Relaxed surfaces of SrAl2Si4S12 (P4/mcc)

Miller indices refer to the conventional cell with roughly a = 7.6 Å, c = 17.0 Å. A slab's termination, or an adsorbate's site, needn't be the most stable one. Unless it was free, the lattice is the bulk crystal's, which may come from another functional.

A (100) slab (8 Al, 48 S, 16 Si and 4 Sr atoms), relaxed in r2SCAN+rVV10 with the first 28 atoms held:
76
Lattice="7.4788 0 0 0 17.0064 0 0 0 29.0372" pbc="T T F"
S 1.202 0 11.564
S 6.277 8.503 11.564
Si 0 1.397 12.641
Al 0 4.252 12.641
Si 0 7.106 12.641
Si 0 9.9 12.641
Al 0 12.755 12.641
Si 0 15.609 12.641
S 6.277 0 13.718
S 1.202 8.503 13.718
S 1.136 2.747 13.858
S 6.343 5.756 13.858
S 6.343 11.25 13.858
S 1.136 14.259 13.858
S 2.662 0 15.179
S 4.957 2.747 15.245
S 2.522 5.756 15.245
S 4.816 8.503 15.179
S 2.522 11.25 15.245
S 4.957 14.259 15.245
Si 3.739 1.397 16.381
Sr 0 4.252 16.381
Al 3.739 4.252 16.381
Si 3.739 7.106 16.381
Si 3.739 9.9 16.381
Sr 0 12.755 16.381
Al 3.739 12.755 16.381
Si 3.739 15.609 16.381
S 2.88 0 7.382
S 4.599 8.503 7.382
S 5.088 2.809 7.597
S 2.391 5.694 7.597
S 2.391 11.312 7.597
S 5.088 14.198 7.597
Si 3.877 1.39 8.671
Al 3.739 4.252 8.703
Si 3.601 7.114 8.671
Si 3.601 9.893 8.671
Al 3.739 12.755 8.703
Si 3.877 15.617 8.671
Sr 0 4.252 9.109
Sr 0 12.755 9.109
S 2.564 2.672 9.769
S 4.915 5.832 9.769
S 4.915 11.175 9.769
S 2.564 14.335 9.769
S 4.945 0 9.879
S 2.533 8.503 9.879
S 6.349 2.748 11.37
S 1.13 5.755 11.37
S 1.13 11.252 11.37
S 6.349 14.258 11.37
S 4.844 0 17.538
S 2.506 2.742 17.468
S 4.973 5.761 17.468
S 2.635 8.503 17.538
S 4.973 11.245 17.468
S 2.506 14.265 17.468
S 1.057 0 18.763
S 6.296 2.827 18.782
S 1.183 5.677 18.782
S 6.422 8.503 18.763
S 1.183 11.33 18.782
S 6.296 14.18 18.782
Si 7.432 1.406 19.952
Si 0.047 7.097 19.952
Si 0.047 9.909 19.952
Si 7.432 15.6 19.952
Al 0 4.252 20.136
Al 0 12.755 20.136
S 6.188 0 20.972
S 1.291 8.503 20.972
S 1.095 2.642 21.203
S 6.384 5.861 21.203
S 6.384 11.145 21.203
S 1.095 14.364 21.203

A (110) slab (8 Al, 48 S, 16 Si and 4 Sr atoms), relaxed in r2SCAN+rVV10 with the first 14 atoms held:
76
Lattice="10.5767 0 0 0 17.0064 0 0 0 25.9767" pbc="T T F"
S 2.556 0 11.956
S 7.875 2.747 12.008
S 2.702 5.756 12.008
S 8.021 8.503 11.956
S 2.702 11.25 12.008
S 7.875 14.259 12.008
Sr 5.288 4.252 12.988
Sr 5.288 12.755 12.988
S 8.021 0 14.021
S 2.702 2.747 13.969
S 7.875 5.756 13.969
S 2.556 8.503 14.021
S 7.875 11.25 13.969
S 2.702 14.259 13.969
Sr 0 12.755 8.16
S 2.767 0.011 8.73
S 7.951 2.685 8.662
S 2.626 5.818 8.662
S 7.81 8.492 8.73
S 2.537 11.268 8.677
S 8.039 14.242 8.677
S 0.971 2.728 10.242
S 9.606 5.775 10.242
Si 7.891 1.421 10.324
Al 7.998 4.226 10.271
Al 2.579 4.277 10.271
Si 2.686 7.082 10.324
S 4.274 8.54 10.266
Si 7.861 9.852 10.345
S 9.541 11.224 10.34
S 1.036 14.286 10.34
Si 2.716 15.657 10.345
S 6.303 16.97 10.266
S 9.527 0.007 10.438
Si 2.622 1.446 10.359
S 4.289 2.775 10.396
S 6.287 5.728 10.396
Si 7.954 7.057 10.359
S 1.05 8.496 10.438
Si 2.639 9.879 10.366
S 6.23 11.254 10.36
Al 2.693 12.755 10.377
Al 7.884 12.755 10.377
S 4.346 14.255 10.36
Si 7.937 15.631 10.366
S 9.527 8.51 15.539
S 1.05 16.999 15.539
Si 7.861 1.349 15.631
Si 2.639 1.375 15.611
S 9.541 2.721 15.637
S 6.23 2.751 15.616
Al 2.693 4.252 15.6
Al 7.884 4.251 15.6
S 1.036 5.783 15.637
S 4.346 5.752 15.616
Si 7.937 7.128 15.611
Si 2.716 7.154 15.631
Si 2.622 9.949 15.618
S 4.289 11.278 15.581
S 6.287 14.232 15.581
Si 7.954 15.56 15.618
S 4.274 0.036 15.711
S 6.303 8.467 15.711
Si 7.891 9.924 15.652
S 0.971 11.231 15.735
Al 7.998 12.729 15.706
Al 2.579 12.78 15.706
S 9.606 14.279 15.735
Si 2.686 15.586 15.652
S 2.767 8.514 17.247
S 7.81 16.995 17.247
S 2.537 2.765 17.299
S 8.039 5.739 17.299
S 7.951 11.188 17.315
S 2.626 14.321 17.315
Sr 0 4.252 17.817

A (312) slab (20 Al, 120 S, 40 Si and 10 Sr atoms), relaxed in r2SCAN+rVV10 with the first 84 atoms held:
190
Lattice="20.0271 0 0 8.8556 20.8453 0 0 0 28.9035" pbc="T T F"
S 22.64 15.134 12.143
S 19.049 15.199 12.105
S 10.742 18.618 12.089
Sr 13.624 9.985 12.173
S 12.626 15.192 12.242
S 9.036 15.258 12.203
Sr 18.052 20.407 12.173
S 10.98 11.69 12.306
S 20.933 11.774 12.257
Si 10.224 4.137 12.548
Si 20.237 4.137 12.548
Si 14.651 14.56 12.548
Si 24.665 14.56 12.548
S 2.247 3.549 12.791
S 13.712 6.91 12.846
S 15.657 3.342 12.949
S 12.261 3.639 12.944
S 3.759 6.826 12.896
S 4.143 0.151 13.025
S 5.643 3.4 13.048
S 14.249 0.021 13.101
Al 7.8 2.838 13.312
Al 17.813 2.838 13.312
Al 12.227 13.261 13.312
Al 22.241 13.261 13.312
S 25.805 16.078 13.524
S 14.384 12.699 13.577
S 15.884 15.949 13.6
S 16.268 9.274 13.729
S 7.766 12.461 13.681
S 24.397 12.757 13.676
S 6.315 9.19 13.779
S 17.78 12.55 13.833
Si 5.376 1.539 14.077
Si 15.389 1.539 14.077
Si 9.803 11.962 14.077
Si 19.817 11.962 14.077
S 9.047 4.409 14.318
S 10.991 0.842 14.422
S 7.401 0.907 14.383
S 19.121 4.325 14.368
S 0.978 0.9 14.52
S 17.414 0.965 14.482
Sr 6.403 6.115 14.452
Sr 10.831 16.538 14.452
S 18.14 18.327 14.536
S 8.187 18.243 14.585
Si 3.003 0.268 14.826
Si 13.017 0.268 14.826
Si 7.431 10.69 14.826
Si 17.444 10.69 14.826
S 19.482 10.102 15.07
S 10.92 13.463 15.125
S 12.864 9.895 15.228
S 9.468 10.192 15.222
S 20.994 13.379 15.174
S 21.377 6.703 15.304
S 22.877 9.953 15.327
S 11.457 6.574 15.38
Al 5.007 9.391 15.591
Al 15.02 9.391 15.591
Al 9.435 19.814 15.591
Al 19.448 19.814 15.591
S 14.156 1.786 15.802
S 4.236 1.657 15.878
S 11.591 19.252 15.855
S 13.475 15.827 16.008
S 25 19.014 15.96
S 21.604 19.31 15.954
S 23.549 15.743 16.057
S 14.987 19.103 16.112
Si 12.596 8.092 16.356
Si 22.61 8.092 16.356
Si 17.024 18.515 16.356
Si 27.038 18.515 16.356
S 16.328 10.878 16.646
S 6.254 10.962 16.597
Sr 19.21 2.245 16.73
S 8.198 7.395 16.7
S 4.608 7.46 16.662
Sr 23.637 12.668 16.73
S 6.492 4.035 16.814
S 14.621 7.518 16.76
S 18.212 7.453 16.799
S 15.319 19.43 7.705
S 18.492 7.987 8.362
S 19.846 11.297 8.546
S 8.797 7.7 8.707
Al 22.018 10.881 9.015
Al 16.821 20.396 8.97
S 23.3 12.512 9.203
S 10.732 17.021 9.158
S 20.803 16.992 9.218
S 12.188 20.274 9.275
S 22.05 20.415 9.314
S 18.877 20.463 9.343
Si 19.748 9.356 9.441
Si 14.213 19.689 9.514
S 21.78 8.764 9.553
S 12.002 9.017 9.769
S 16.704 0.445 9.897
S 3.616 5.279 9.941
S 5.548 8.673 9.924
S 15.394 8.689 9.947
S 13.795 5.098 10.023
Si 10.067 8.667 10.035
Sr 20.949 13.908 9.99
Si 23.994 20.072 9.96
Sr 16.357 3.391 10.126
Si 17.424 8.048 10.198
Si 11.861 18.395 10.274
Si 21.797 18.5 10.327
Si 7.436 7.944 10.405
S 6.58 0.262 10.578
S 27.288 17.606 10.648
S 13.909 17.869 10.587
S 23.91 18.124 10.681
S 25.884 14.322 10.825
S 15.8 14.387 10.752
S 17.282 17.644 10.75
Al 14.993 6.747 11.002
Al 4.939 6.756 10.951
Al 9.427 17.14 10.955
Al 19.43 17.148 11.029
S 17.152 6.136 11.15
S 18.676 9.351 11.3
S 19.03 2.733 11.427
S 10.602 5.891 11.362
S 7.09 6.097 11.383
S 9.135 2.654 11.495
S 8.77 9.246 11.548
S 20.56 5.998 11.575
Si 2.602 5.41 11.772
Si 12.618 5.397 11.805
Si 17.009 15.805 11.8
Si 7.024 15.858 11.785
S 20.714 18.628 12.141
S 16.547 4.025 16.762
Si 10.21 6.794 17.119
Si 20.252 6.848 17.103
Si 14.633 17.243 17.131
Si 24.643 17.255 17.098
S 16.701 16.655 17.328
S 8.465 13.407 17.356
S 28.127 19.999 17.408
S 10.144 16.555 17.521
S 26.659 16.761 17.542
S 18.231 19.919 17.476
S 18.586 13.302 17.603
S 20.109 16.517 17.754
Al 7.807 5.512 17.948
Al 17.831 5.505 17.874
Al 22.268 15.906 17.901
Al 12.296 15.897 17.953
S 11.377 8.331 18.078
S 13.352 4.528 18.222
S 19.979 5.009 18.153
S 21.461 8.266 18.151
S 1.799 1.545 18.326
S 3.325 4.783 18.316
S 9.973 5.046 18.256
Si 9.798 14.708 18.499
Si 15.464 4.152 18.577
Si 5.373 4.258 18.629
Si 19.838 14.604 18.705
Sr 20.904 19.261 18.778
Si 13.268 2.581 18.943
Sr 16.313 8.744 18.914
Si 7.167 13.986 18.868
S 23.466 17.555 18.88
S 11.702 1.362 19.006
S 11.686 13.979 18.979
S 21.867 13.963 18.956
S 13.618 17.373 18.963
S 25.259 13.636 19.135
Si 3.021 2.963 19.39
S 15.482 13.888 19.35
Si 17.513 13.297 19.462
S 15.212 2.238 19.589
S 18.385 2.19 19.56
S 5.046 2.378 19.629
S 6.502 5.631 19.746
S 16.458 5.661 19.685
S 13.961 10.141 19.701
Al 20.44 2.257 19.934
Al 15.243 11.771 19.888
S 8.437 14.953 20.197
S 17.415 11.356 20.357
S 18.769 14.666 20.541
S 1.915 3.222 21.198

A (112) slab (12 Al, 72 S, 24 Si and 6 Sr atoms), relaxed in r2SCAN+rVV10:
114
Lattice="10.5767 0 0 0 20.0271 0 0 0 28.8721" pbc="T T F"
S 7.409 0.043 8.15
Al 7.922 2.061 8.201
S 8.456 10.056 8.15
Al 7.943 12.075 8.201
S 9.589 3.475 8.434
S 6.276 13.488 8.434
S 7.94 6.686 8.544
S 7.925 16.699 8.544
S 6.268 3.528 8.588
S 9.597 13.541 8.588
Si 7.985 4.65 9.195
Si 7.88 14.664 9.195
S 2.664 2.439 9.518
S 2.625 12.452 9.518
Sr 5.27 0.847 9.926
Si 2.72 4.37 9.922
Sr 0.018 10.86 9.926
Si 2.568 14.383 9.922
S 2.636 8.91 9.953
S 2.652 18.923 9.953
S 4.313 5.703 10.14
S 0.975 15.717 10.14
S 1.079 5.634 10.186
S 4.209 15.648 10.186
Si 7.993 7.029 10.645
Si 7.872 17.042 10.645
Si 2.674 6.963 10.784
Si 2.615 16.977 10.784
S 8.069 5.009 11.31
S 7.796 15.023 11.31
S 6.314 8.138 11.414
S 9.65 8.191 11.36
S 6.215 18.205 11.36
S 9.551 18.152 11.414
S 7.842 1.602 11.569
S 8.024 11.615 11.569
Al 7.974 9.452 12.147
Al 7.891 19.466 12.147
Al 2.683 9.431 12.152
Al 2.606 19.445 12.152
S 4.273 0.719 12.91
S 2.714 7.303 12.884
S 1.015 10.732 12.91
S 2.574 17.317 12.884
S 0.95 0.678 12.997
S 4.339 10.692 12.997
S 2.558 3.876 13.086
S 2.73 13.89 13.086
Si 2.62 1.824 13.675
Si 7.922 1.851 13.691
Si 2.669 11.838 13.675
Si 7.943 11.865 13.691
S 9.546 3.068 14.357
Sr 5.378 8.038 14.436
S 7.909 9.834 14.368
S 6.319 13.081 14.357
Sr 10.487 18.052 14.436
S 7.956 19.848 14.368
S 6.319 2.995 14.515
S 7.909 6.242 14.504
S 9.546 13.009 14.515
S 7.956 16.256 14.504
Si 2.669 4.239 15.198
Si 7.943 4.212 15.181
Si 7.922 14.225 15.181
Si 2.62 14.252 15.198
S 2.73 2.186 15.786
S 2.558 12.2 15.786
S 4.339 5.385 15.875
S 0.95 15.398 15.875
S 1.015 5.344 15.963
S 2.714 8.773 15.988
S 4.273 15.358 15.963
S 2.574 18.786 15.988
Al 2.683 6.645 16.72
Al 7.974 6.624 16.725
Al 7.891 16.637 16.725
Al 2.606 16.658 16.72
S 8.024 4.461 17.303
S 7.842 14.475 17.303
S 6.314 7.938 17.458
S 9.65 7.885 17.512
S 6.215 17.899 17.512
S 9.551 17.951 17.458
S 7.796 1.053 17.562
S 8.069 11.067 17.562
Si 2.674 9.113 18.088
Si 2.615 19.126 18.088
Si 7.993 9.048 18.227
Si 7.872 19.061 18.227
S 0.975 0.36 18.733
S 4.209 0.428 18.686
S 1.079 10.442 18.686
S 4.313 10.373 18.733
Sr 0.018 5.216 18.946
S 2.636 7.166 18.919
Sr 5.27 15.23 18.946
S 2.652 17.18 18.919
Si 2.568 1.693 18.95
Si 2.72 11.707 18.95
S 2.625 3.624 19.354
S 2.664 13.638 19.354
Si 7.88 1.413 19.677
Si 7.985 11.426 19.677
S 9.597 2.535 20.284
S 7.94 9.39 20.328
S 6.268 12.549 20.284
S 7.925 19.404 20.328
S 6.276 2.588 20.438
S 9.589 12.601 20.438
Al 7.943 4.001 20.671
S 8.456 6.02 20.722
Al 7.922 14.015 20.671
S 7.409 16.033 20.722

A (211) slab (16 Al, 96 S, 32 Si and 8 Sr atoms), relaxed in r2SCAN+rVV10 with the first 76 atoms held:
152
Lattice="16.7232 0 0 -6.6893 17.3322 0 0 0 30.5104" pbc="T T F"
S -1.201 4.969 12.053
S 3.925 13.642 12.089
Si 10.034 3.63 12.24
Si -1.672 12.296 12.24
S 11.631 5.045 12.442
S 13.49 8.118 12.47
S -0.112 13.733 12.549
S 1.748 16.805 12.576
Si 10.034 0.888 12.779
Si -1.672 9.554 12.779
S 9.453 8.208 12.929
S -2.144 16.881 12.965
S 3.925 8.251 13.149
S 8.833 16.91 13.113
Al -1.672 6.753 13.33
Sr 6.689 6.753 13.33
Al 3.345 15.419 13.33
S 4.941 16.987 13.502
S -0.112 8.342 13.609
S 1.844 11.133 13.568
S 13.494 2.5 13.732
Si 15.051 3.952 13.88
Si 3.345 12.618 13.88
S 9.608 2.559 14.036
S -2.266 11.215 13.982
S 3.77 2.604 14.264
S 8.955 11.281 14.318
Si 15.051 1.211 14.42
Si 3.345 9.877 14.42
S -0.116 2.664 14.568
S 4.845 11.362 14.732
S 6.801 14.154 14.691
S 1.748 5.509 14.798
Al 3.345 7.076 14.97
Sr 0 15.742 14.97
Al 8.362 15.742 14.97
S -2.144 5.585 15.187
S 2.764 14.244 15.151
S 8.833 5.614 15.335
S -2.764 14.288 15.371
Si 3.345 4.275 15.521
Si 8.362 12.941 15.521
S 4.941 5.691 15.724
S 6.801 8.763 15.751
S 9.922 14.378 15.83
S 1.748 0.118 15.858
Si 3.345 1.534 16.06
Si 8.362 10.2 16.06
S 14.579 0.194 16.247
S 2.764 8.853 16.211
S 8.833 0.224 16.395
S -2.764 8.897 16.431
Sr 0 7.399 16.611
Al 8.362 7.399 16.611
Al -3.345 16.065 16.611
S 4.941 0.3 16.784
S 11.878 11.779 16.85
S 9.922 8.987 16.891
S 6.805 3.145 17.014
Si 8.362 4.598 17.162
Si -3.345 13.264 17.162
S 2.919 3.205 17.318
S 7.768 11.86 17.263
S 13.804 3.249 17.545
S 2.266 11.926 17.6
Si 8.362 1.856 17.701
Si -3.345 10.522 17.701
S 9.918 3.309 17.85
S -1.844 12.008 18.014
S 0.112 14.799 17.973
S 11.782 6.154 18.08
Al 13.379 7.722 18.252
Al 1.672 16.388 18.252
Sr 10.034 16.388 18.252
S -3.925 14.89 18.433
S 7.89 6.231 18.468
S 0.201 1.278 7.633
S 5.773 10.073 7.887
S 14.834 4.121 8.256
S 5.345 4.271 8.688
Al -0.37 5.741 8.68
S 10.608 13.04 8.786
Sr -3.527 14.584 8.822
Si -0.19 2.986 8.884
S 1.372 4.419 8.903
S -1.103 7.65 9.077
S 3.464 7.652 9.19
S 6.396 13.396 9.182
S 8.263 16.171 9.291
Si 5.761 11.527 9.371
Si 16.521 0.282 9.468
Si 5.101 8.869 9.59
S -1.304 16.262 9.799
Al 4.913 6.081 9.916
S 10.642 7.609 9.859
Al 9.864 14.792 10.031
Sr 13.402 6.189 10.183
S 8.586 10.48 10.21
S -5.273 16.389 10.204
S 6.631 7.563 10.255
S 3.386 1.863 10.469
Si 4.967 3.34 10.535
Si 10.045 11.98 10.593
S -0.542 1.94 10.723
S 4.813 10.56 10.941
S 10.476 1.959 10.972
S -1.116 10.655 11.006
Si 4.946 0.605 11.148
Si 10.054 9.209 11.146
S 6.523 2.013 11.22
S 11.541 10.728 11.437
S 8.453 4.856 11.473
S -3.256 13.537 11.464
Al 10.031 6.423 11.692
Al -1.648 15.121 11.728
S 4.499 4.967 11.838
Sr 6.657 14.99 11.809
S 9.436 13.585 11.858
S 2.17 6.344 18.556
S 7.245 14.991 18.579
Si 13.402 4.898 18.812
Si 1.702 13.598 18.799
S -1.756 6.353 19.001
S 0.117 9.392 19.018
S 3.227 15.01 19.082
S 11.778 0.775 19.266
Si 1.683 10.837 19.347
Si 13.364 2.147 19.358
S 7.866 0.869 19.474
S 12.741 9.505 19.488
S 2.183 0.868 19.638
Sr 10.03 8.083 19.688
Al 1.713 8.069 19.973
Al 6.667 16.699 20
S 14.977 0.95 20.07
S 0.178 3.781 20.103
S 5.494 12.326 20.13
S 3.217 9.689 20.208
S 7.407 9.237 20.305
Si 1.677 5.276 20.364
Si 7.206 11.217 20.45
Si 6.951 13.948 20.405
S 1.057 12.514 20.523
S 12.957 3.873 20.604
Si 1.731 2.544 20.901
S 8.631 12.63 20.949
S 3.276 4.001 21.022
S 10.231 15.398 21.013
Al -5.559 17.225 21.371
S 1.202 6.804 21.721
S 6.331 15.37 21.779
S 1.227 1.601 22.739

A (212) slab (16 Al, 96 S, 32 Si and 8 Sr atoms), relaxed in r2SCAN+rVV10 with the first 64 atoms held:
152
Lattice="16.7232 0 0 3.3446 18.2747 0 0 0 29.2467" pbc="T T F"
S 3.925 10.295 11.922
S 14.458 13.36 12.209
Sr 6.689 8.854 12.369
Al 15.051 8.854 12.369
S 16.611 10.466 12.358
S 6.801 16.378 12.379
Al 8.362 17.991 12.369
Sr 16.723 17.991 12.369
S 8.955 13.485 12.528
S 19.487 16.55 12.815
S 8.437 1.556 12.935
Si 10.034 2.985 12.88
Si 3.345 12.122 12.88
S 4.845 13.639 12.921
S 13.959 16.632 13.024
S 4.545 1.701 13.304
S 15.523 1.756 13.445
Si 15.051 6.197 13.414
Si 8.362 15.334 13.414
S 13.494 4.741 13.529
S 9.922 16.803 13.46
S 11.631 1.901 13.813
S 9.608 4.855 13.817
Al 10.034 0.328 13.925
Al 3.345 9.466 13.925
S 3.77 4.939 14.033
S 1.748 7.893 14.037
S 16.607 5.053 14.321
Si 15.051 3.597 14.436
S 14.579 8.038 14.405
S 6.801 11.266 14.39
Si 8.362 12.734 14.436
S 8.833 8.093 14.546
S 2.764 11.437 14.826
S 4.941 8.238 14.915
S 11.878 14.429 14.929
Si 3.345 6.809 14.97
S 13.959 11.519 15.035
Si 13.379 15.947 14.97
S 7.768 14.584 15.322
Sr 6.689 0.941 15.481
Al 15.051 0.941 15.481
Al 8.362 10.078 15.481
Sr 16.723 10.078 15.481
S 9.922 11.691 15.471
S 16.835 17.603 15.492
S 18.989 14.709 15.641
S 12.798 17.774 15.928
S 1.748 2.78 16.048
Si 3.345 4.209 15.993
Si 13.379 13.347 15.993
S 14.879 14.864 16.033
S 7.27 17.856 16.136
S 14.579 2.925 16.416
Si 8.362 7.421 16.526
Si 18.396 16.559 16.526
S 8.833 2.981 16.557
S 6.805 5.966 16.641
S 19.956 18.028 16.572
S 4.941 3.126 16.926
S 2.919 6.079 16.93
Al 3.345 1.553 17.038
Al 13.379 10.69 17.038
S 13.804 6.164 17.145
S 17.041 2.431 7.707
S 14.874 5.295 7.931
Al 16.371 6.971 8.039
S 15.669 8.934 8.101
S 5.525 5.564 8.28
S 1.423 5.748 8.45
Si 16.615 4.294 8.683
S 10.539 9.143 8.765
S 8.258 11.982 8.927
S 9.373 15.47 8.993
Si 9.622 13.516 9.236
S 13.443 15.137 9.272
Al 5.635 7.46 9.388
Sr 13.389 7.774 9.353
S 6.62 9.296 9.436
S 15.582 12.232 9.385
Sr 6.693 16.678 9.496
Si 16.69 1.702 9.679
S 15.121 0.27 9.757
Si 9.907 10.867 9.82
S 11.341 12.503 9.818
Al 14.766 16.816 9.806
S 3.968 15.368 9.912
Si 5.002 4.928 10.236
S 5.431 0.497 10.305
S 11.432 0.556 10.292
Si 15.008 14.093 10.268
S 16.564 15.558 10.319
S 3.424 3.486 10.378
S 1.613 0.616 10.561
S 16.338 3.547 10.669
Al 9.959 8.221 10.767
Al 3.322 17.352 10.789
S 10.456 3.697 10.906
S 8.411 6.633 10.919
S 6.547 3.766 11.175
S 4.558 6.767 11.232
Si 4.974 2.359 11.302
S 13.463 10.069 11.338
Si 15.053 11.52 11.323
S 15.519 6.873 11.431
S 11.592 7.003 11.711
Si 10.012 5.544 11.845
S 9.511 10.187 11.781
S 18.57 13.209 11.808
Si 3.339 14.718 11.874
S 11.748 9.166 17.25
S 9.916 6.274 17.411
S 7.918 9.275 17.53
S 16.847 12.459 17.539
Si 8.351 4.807 17.579
S 2.241 9.399 17.58
Si 18.407 13.945 17.568
S 12.795 12.669 17.94
S 5.221 15.572 17.906
S 14.964 9.457 18.027
Si 6.667 17.176 18.046
Si 13.368 8.021 18.093
S 17.794 15.809 18.427
Sr 9.999 11.528 18.459
S 7.129 12.51 18.493
Si 6.889 14.469 18.484
S 6.759 0.636 18.589
Sr 16.707 2.215 18.588
S 12.019 15.866 18.565
Al 8.442 2.211 18.658
Al 18.442 11.327 18.689
S 3.205 12.975 18.664
S 8.216 15.989 19.019
S 2.769 0.655 19.06
Si 13.355 5.427 19.115
S 11.811 3.969 19.206
S 16.935 7.046 19.345
S 7.932 4.183 19.541
Si 1.702 8.629 19.485
Si 11.643 17.795 19.525
S 14.374 0.811 19.589
S 9.906 0.824 19.68
Al 13.555 2.719 19.712
Si 1.886 5.911 19.833
S 2.129 3.953 19.972
S 14.993 4.419 20.034
S 12.922 7.309 20.049
S 3.283 7.373 20.318
Si 11.068 15.202 20.286
S 17.936 10.296 20.627
S 10.415 13.405 20.805
S 10.929 16.937 21.415

A (201) slab (12 Al, 72 S, 24 Si and 6 Sr atoms), relaxed in r2SCAN+rVV10 with the first 60 atoms held:
114
Lattice="7.4788 0 0 0 34.8253 0 0 0 29.7541" pbc="T T F"
S 2.522 20.869 11.998
Si 3.739 16.368 12.172
Si 0 33.781 12.172
S 2.522 12.077 12.391
S 4.816 23.566 12.524
S 1.136 29.472 12.471
S 6.277 6.127 12.646
Al 0 1.743 12.785
Sr 0 19.156 12.785
Al 3.739 19.156 12.785
S 6.277 32.185 12.924
S 4.816 14.745 13.046
S 1.136 8.84 13.099
S 2.522 26.235 13.178
Si 0 4.531 13.398
Si 3.739 21.944 13.398
S 2.522 17.442 13.571
S 1.136 0.012 13.65
S 6.343 11.779 13.745
S 4.957 29.174 13.824
Si 0 7.26 13.998
Si 3.739 24.673 13.998
S 4.957 20.381 14.217
S 6.343 2.951 14.297
S 2.662 31.871 14.35
S 1.202 14.432 14.472
Al 0 10.048 14.611
Sr 0 27.461 14.611
Al 3.739 27.461 14.611
S 1.202 5.664 14.75
S 6.343 17.145 14.925
S 2.662 23.05 14.872
S 4.957 34.54 15.004
Si 0 12.836 15.224
Si 3.739 30.249 15.224
S 4.957 25.747 15.397
S 6.343 8.317 15.477
S 1.136 20.084 15.571
S 2.522 2.654 15.651
Si 0 15.565 15.824
Si 3.739 32.977 15.824
S 2.522 28.686 16.044
S 1.136 11.256 16.123
S 4.816 5.351 16.176
S 6.277 22.737 16.298
Sr 0 0.94 16.437
Al 3.739 0.94 16.437
Al 0 18.353 16.437
S 6.277 13.969 16.576
S 4.816 31.355 16.698
S 2.522 8.02 16.83
S 1.136 25.45 16.751
Si 3.739 3.728 17.05
Si 0 21.141 17.05
S 2.522 34.052 17.223
S 1.136 16.622 17.303
S 6.343 28.388 17.397
S 4.957 10.958 17.477
Si 3.739 6.457 17.65
Si 0 23.87 17.65
S 5.193 1.479 7.613
S 2.434 4.263 8.179
S 4.573 7.106 8.541
S 4.606 32.81 8.511
Si 4.217 34.692 8.638
Al 3.82 2.659 8.957
Sr 0.087 2.465 9.328
Si 3.64 5.443 9.51
S 2.366 9.761 9.462
S 2.717 0.882 9.759
Si 3.597 8.142 10.137
S 6.383 30.049 10.063
S 4.982 12.576 10.17
S 5.008 4.005 10.297
S 2.662 15.241 10.672
S 1.195 32.705 10.795
Al 3.701 10.891 10.91
S 2.559 6.5 11.011
S 6.347 0.587 11.231
Sr 7.451 10.903 11.172
S 4.95 17.897 11.303
Al 7.022 28.337 11.321
S 4.936 9.11 11.497
Si 3.748 13.666 11.586
Si 0.023 31.037 11.555
S 1.156 3.497 11.909
S 6.468 26.448 11.939
S 4.957 2.203 17.862
S 6.347 19.573 17.898
S 1.145 31.115 18.032
Sr 0.02 9.08 18.261
Al 3.722 9.251 18.282
S 1.252 22.256 18.343
Al 0.017 26.642 18.359
S 2.67 4.859 18.527
Si 3.465 12.052 18.542
S 3.093 13.947 18.528
S 6.331 33.87 18.563
Si 0.012 29.46 18.838
S 4.937 7.547 19.064
S 1.228 1.825 19.192
S 6.408 24.863 19.157
Si 7.465 32.207 19.438
S 6.523 4.622 19.602
S 2.439 10.533 19.613
S 1.138 27.968 19.776
S 6.235 30.635 20.145
Al 7.464 0.12 20.178
Si 0.061 2.918 20.565
S 0.993 7.566 20.634
Si 0.5 5.638 20.667
S 1.067 33.21 20.967
S 6.351 1.557 21.553
S 1.319 4.174 21.868
